Relaxed structures: P-3m1 SnS2(0001) on Immm LiC(101)

8 cells of SnS2(0001) on 6 of LiC(101), with [1-100] along [10-1]; the film is strained by +1.2% and −1.5% in the plane and +0.4% along its normal. The learned potential PET-MAD placed the film on the substrate, for up to three pairs of terminations. DFT then relaxed up to 6 Å on each side of the interface, with the rest of the substrate held and the rest of the film rigid, and the same atoms of each slab alone.

The interface (84 C, 84 Li, 64 S and 32 Sn atoms), relaxed in r2SCAN+rVV10:
264
Lattice="-5.1382 3.8507 0 -8.6574 -11.552 0 0 0 56" pbc="T T F"
Li -12.193 -8.9 6.828
Li -8.181 -8.9 6.828
Li -9.308 -5.049 6.828
Li -5.296 -5.049 6.828
Li -6.422 -1.198 6.828
Li -2.41 -1.198 6.828
C -10.145 -9.653 7.35
C -11.272 -5.802 7.35
C -7.26 -5.802 7.35
C -8.386 -1.951 7.35
C -4.374 -1.951 7.35
C -5.5 1.899 7.35
C -12.023 -6.799 7.352
C -8.011 -6.799 7.352
C -9.137 -2.948 7.352
C -5.125 -2.948 7.352
C -6.251 0.903 7.352
C -2.239 0.903 7.352
Li -8.822 -11.424 8.064
Li -9.948 -7.573 8.064
Li -5.936 -7.573 8.064
Li -7.062 -3.723 8.064
Li -3.05 -3.722 8.064
Li -4.176 0.128 8.064
Li -11.792 -6.198 9.613
Li -7.78 -6.198 9.613
Li -8.906 -2.347 9.613
Li -4.894 -2.347 9.613
Li -6.02 1.503 9.613
Li -2.008 1.503 9.613
C -8.571 -10.835 10.337
C -10.447 -7.98 10.338
C -6.435 -7.98 10.338
C -9.697 -6.984 10.337
C -5.685 -6.984 10.337
C -7.561 -4.129 10.338
C -3.549 -4.129 10.338
C -6.811 -3.134 10.337
C -2.799 -3.134 10.337
C -4.676 -0.279 10.338
C -0.664 -0.279 10.338
C -3.925 0.717 10.337
Li -12.359 -8.775 11.047
Li -8.347 -8.775 11.047
Li -9.473 -4.925 11.047
Li -5.461 -4.925 11.047
Li -6.587 -1.074 11.047
Li -2.575 -1.074 11.047
Li -10.194 -7.394 12.588
Li -6.182 -7.394 12.588
Li -7.309 -3.543 12.588
Li -3.297 -3.543 12.588
Li -4.423 0.308 12.588
Li -0.411 0.308 12.588
C -8.847 -9.185 13.299
C -12.108 -8.184 13.299
C -8.096 -8.184 13.299
C -9.973 -5.335 13.299
C -5.961 -5.335 13.299
C -9.223 -4.333 13.299
C -5.211 -4.333 13.299
C -7.088 -1.484 13.299
C -3.075 -1.484 13.299
C -6.337 -0.482 13.299
C -2.325 -0.482 13.299
C -4.202 2.367 13.299
Li -11.887 -6.125 14.01
Li -7.875 -6.125 14.01
Li -9.002 -2.274 14.01
Li -4.99 -2.274 14.01
Li -6.116 1.577 14.01
Li -2.104 1.577 14.01
Li -8.596 -8.592 15.561
Li -9.722 -4.741 15.561
Li -5.71 -4.741 15.561
Li -6.836 -0.89 15.561
Li -2.824 -0.89 15.561
Li -3.95 2.96 15.561
C -10.509 -9.382 16.272
C -12.387 -6.533 16.272
C -8.374 -6.533 16.272
C -11.636 -5.531 16.272
C -7.624 -5.531 16.272
C -9.501 -2.682 16.272
C -5.489 -2.682 16.272
C -8.75 -1.681 16.272
C -4.738 -1.681 16.272
C -6.615 1.168 16.272
C -2.603 1.168 16.272
C -5.864 2.17 16.272
Li -10.289 -7.323 16.983
Li -6.277 -7.323 16.983
Li -7.403 -3.472 16.983
Li -3.391 -3.472 16.983
Li -4.517 0.378 16.983
Li -0.505 0.378 16.983
Li -12.135 -5.939 18.534
Li -8.123 -5.939 18.534
Li -9.249 -2.089 18.534
Li -5.237 -2.089 18.534
Li -6.363 1.762 18.534
Li -2.351 1.762 18.534
C -8.911 -10.58 19.244
C -10.788 -7.731 19.244
C -6.776 -7.731 19.244
C -10.037 -6.729 19.244
C -6.025 -6.729 19.244
C -7.902 -3.881 19.244
C -3.89 -3.881 19.244
C -7.151 -2.879 19.244
C -3.139 -2.879 19.244
C -5.016 -0.03 19.244
C -1.004 -0.03 19.244
C -4.265 0.972 19.244
Li -8.69 -8.521 19.955
Li -9.816 -4.671 19.955
Li -5.804 -4.671 19.955
Li -6.93 -0.82 19.955
Li -2.918 -0.82 19.955
Li -4.044 3.031 19.955
Li -10.539 -7.136 21.509
Li -6.523 -7.138 21.512
Li -7.646 -3.29 21.516
Li -3.635 -3.291 21.515
Li -4.765 0.562 21.512
Li -0.756 0.565 21.509
C -9.19 -8.927 22.218
C -12.453 -7.928 22.217
C -8.439 -7.928 22.22
C -10.312 -5.079 22.221
C -6.295 -5.083 22.229
C -9.56 -4.081 22.227
C -5.545 -4.085 22.232
C -7.421 -1.234 22.232
C -3.414 -1.232 22.227
C -6.673 -0.234 22.228
C -2.667 -0.23 22.221
C -4.544 2.623 22.22
Li -12.23 -5.867 22.933
Li -8.212 -5.872 22.942
Li -6.455 1.827 22.941
Li -2.448 1.833 22.932
Li -9.333 -2.026 22.95
Li -5.322 -2.027 22.95
Li -8.934 -8.341 24.493
Li -10.052 -4.498 24.502
Li -6.028 -4.506 24.513
Li -7.153 -0.653 24.513
Li -3.152 -0.643 24.501
Li -4.287 3.212 24.493
C -7.603 -10.121 25.201
C -10.863 -9.118 25.2
C -6.843 -9.128 25.197
C -8.723 -6.277 25.217
C -7.955 -5.29 25.211
C -9.832 -2.436 25.233
C -5.811 -2.44 25.23
C -9.074 -1.442 25.231
C -5.07 -1.433 25.233
C -1.072 -1.42 25.216
C -6.942 1.417 25.21
C -2.946 1.427 25.197
Li -9.546 -10.881 25.753
Li -6.662 -7.057 25.773
Li -10.679 -7.041 25.754
Li -7.773 -3.209 25.775
Li -3.749 -3.192 25.776
Li -4.883 0.672 25.772
S -9.615 -10.505 28.386
S -7.434 -7.561 28.408
S -11.086 -7.113 28.386
S -8.945 -4.175 28.448
S -3.177 -1.835 28.448
S -4.638 1.518 28.406
S -5.337 -4.659 28.488
S -6.838 -1.312 28.481
Sn -7.673 -9.678 29.835
Sn -11.334 -9.209 29.834
Sn -5.521 -6.773 29.925
Sn -9.163 -6.296 29.869
Sn -1.2 -1.028 29.867
Sn -4.864 -0.54 29.92
Sn -3.381 -3.896 29.966
Sn -7.026 -3.398 29.966
S -9.389 -8.411 31.297
S -13.031 -7.918 31.297
S -10.891 -5.047 31.336
S -2.888 0.277 31.33
S -7.255 -5.519 31.386
S -5.081 -2.596 31.431
S -8.749 -2.132 31.436
S -6.55 0.774 31.385
S -9.609 -10.493 34.412
S -7.445 -7.605 34.412
S -11.096 -7.124 34.412
S -5.28 -4.717 34.412
S -8.931 -4.236 34.412
S -3.116 -1.829 34.412
S -6.767 -1.348 34.412
S -4.603 1.54 34.412
Sn -7.67 -9.69 35.88
Sn -11.322 -9.209 35.88
Sn -5.506 -6.802 35.88
Sn -9.157 -6.321 35.88
Sn -3.342 -3.914 35.88
Sn -6.993 -3.433 35.88
Sn -1.177 -1.026 35.88
Sn -4.828 -0.545 35.88
S -9.386 -8.407 37.346
S -13.037 -7.925 37.346
S -7.221 -5.519 37.346
S -10.873 -5.037 37.346
S -5.057 -2.631 37.346
S -8.708 -2.149 37.346
S -2.893 0.257 37.346
S -6.544 0.739 37.346
S -9.609 -10.493 40.364
S -7.445 -7.605 40.364
S -11.096 -7.124 40.364
S -5.28 -4.717 40.364
S -8.931 -4.236 40.364
S -3.116 -1.829 40.364
S -6.767 -1.348 40.364
S -4.603 1.54 40.364
Sn -7.67 -9.69 41.833
Sn -11.322 -9.209 41.833
Sn -5.506 -6.802 41.833
Sn -9.157 -6.321 41.833
Sn -3.342 -3.914 41.833
Sn -6.993 -3.433 41.833
Sn -1.177 -1.026 41.833
Sn -4.828 -0.545 41.833
S -9.386 -8.407 43.298
S -13.037 -7.925 43.298
S -7.221 -5.519 43.298
S -10.873 -5.037 43.298
S -5.057 -2.631 43.298
S -8.708 -2.149 43.298
S -2.893 0.257 43.298
S -6.544 0.739 43.298
S -9.597 -10.504 46.306
S -7.433 -7.616 46.306
S -11.084 -7.134 46.306
S -5.268 -4.728 46.306
S -8.92 -4.246 46.306
S -3.104 -1.84 46.306
S -6.755 -1.358 46.306
S -4.591 1.53 46.306
Sn -7.657 -9.7 47.773
Sn -11.308 -9.218 47.773
Sn -5.493 -6.812 47.773
Sn -9.144 -6.33 47.773
Sn -3.328 -3.924 47.773
Sn -6.98 -3.442 47.773
Sn -1.164 -1.036 47.773
Sn -4.815 -0.554 47.773
S -9.371 -8.418 49.239
S -13.022 -7.936 49.239
S -7.206 -5.53 49.239
S -10.858 -5.048 49.239
S -5.042 -2.642 49.239
S -8.693 -2.16 49.239
S -2.878 0.246 49.239
S -6.529 0.728 49.239

The strained slab of P-3m1 SnS2(0001) alone (64 S and 32 Sn atoms), relaxed in r2SCAN+rVV10:
96
Lattice="-5.1382 3.8507 0 -8.6574 -11.552 0 0 0 34.56" pbc="T T F"
S -9.615 -10.489 6.898
S -7.452 -7.601 6.898
S -11.103 -7.118 6.898
S -5.286 -4.713 6.898
S -8.938 -4.231 6.897
S -3.122 -1.825 6.898
S -6.772 -1.343 6.897
S -4.609 1.546 6.898
Sn -7.676 -9.685 8.364
Sn -11.327 -9.203 8.364
Sn -5.512 -6.797 8.364
Sn -9.163 -6.315 8.364
Sn -3.347 -3.91 8.363
Sn -6.998 -3.427 8.363
Sn -1.183 -1.021 8.364
Sn -4.833 -0.54 8.364
S -9.39 -8.402 9.831
S -13.043 -7.921 9.831
S -7.225 -5.514 9.83
S -10.877 -5.034 9.831
S -5.06 -2.628 9.83
S -8.713 -2.147 9.83
S -2.897 0.261 9.831
S -6.548 0.742 9.83
S -9.6 -10.5 12.836
S -7.436 -7.612 12.836
S -11.087 -7.131 12.836
S -5.272 -4.724 12.836
S -8.923 -4.243 12.836
S -3.107 -1.836 12.836
S -6.759 -1.355 12.836
S -4.594 1.533 12.836
Sn -7.662 -9.697 14.305
Sn -11.313 -9.216 14.305
Sn -5.497 -6.809 14.305
Sn -9.149 -6.327 14.305
Sn -3.333 -3.921 14.305
Sn -6.984 -3.439 14.305
Sn -1.169 -1.033 14.305
Sn -4.82 -0.551 14.305
S -9.377 -8.413 15.77
S -13.028 -7.932 15.77
S -7.213 -5.525 15.77
S -10.864 -5.044 15.77
S -5.048 -2.637 15.77
S -8.7 -2.156 15.77
S -2.884 0.251 15.77
S -6.535 0.732 15.77
S -9.6 -10.5 18.788
S -7.436 -7.612 18.788
S -11.087 -7.131 18.788
S -5.272 -4.724 18.788
S -8.923 -4.243 18.788
S -3.107 -1.836 18.788
S -6.759 -1.355 18.788
S -4.594 1.533 18.788
Sn -7.662 -9.697 20.257
Sn -11.313 -9.216 20.257
Sn -5.497 -6.809 20.257
Sn -9.149 -6.327 20.257
Sn -3.333 -3.921 20.257
Sn -6.984 -3.439 20.257
Sn -1.169 -1.033 20.257
Sn -4.82 -0.551 20.257
S -9.377 -8.413 21.722
S -13.028 -7.932 21.722
S -7.213 -5.525 21.722
S -10.864 -5.044 21.722
S -5.048 -2.637 21.722
S -8.7 -2.156 21.722
S -2.884 0.251 21.722
S -6.535 0.732 21.722
S -9.588 -10.51 24.73
S -7.424 -7.622 24.73
S -11.075 -7.141 24.73
S -5.26 -4.734 24.73
S -8.911 -4.253 24.73
S -3.095 -1.846 24.73
S -6.747 -1.365 24.73
S -4.582 1.523 24.73
Sn -7.649 -9.706 26.197
Sn -11.3 -9.225 26.197
Sn -5.484 -6.818 26.197
Sn -9.135 -6.337 26.197
Sn -3.32 -3.93 26.197
Sn -6.971 -3.449 26.197
Sn -1.155 -1.042 26.197
Sn -4.807 -0.561 26.197
S -9.362 -8.424 27.663
S -13.013 -7.943 27.663
S -7.198 -5.536 27.663
S -10.849 -5.055 27.663
S -5.033 -2.648 27.663
S -8.685 -2.167 27.663
S -2.869 0.24 27.663
S -6.52 0.721 27.663
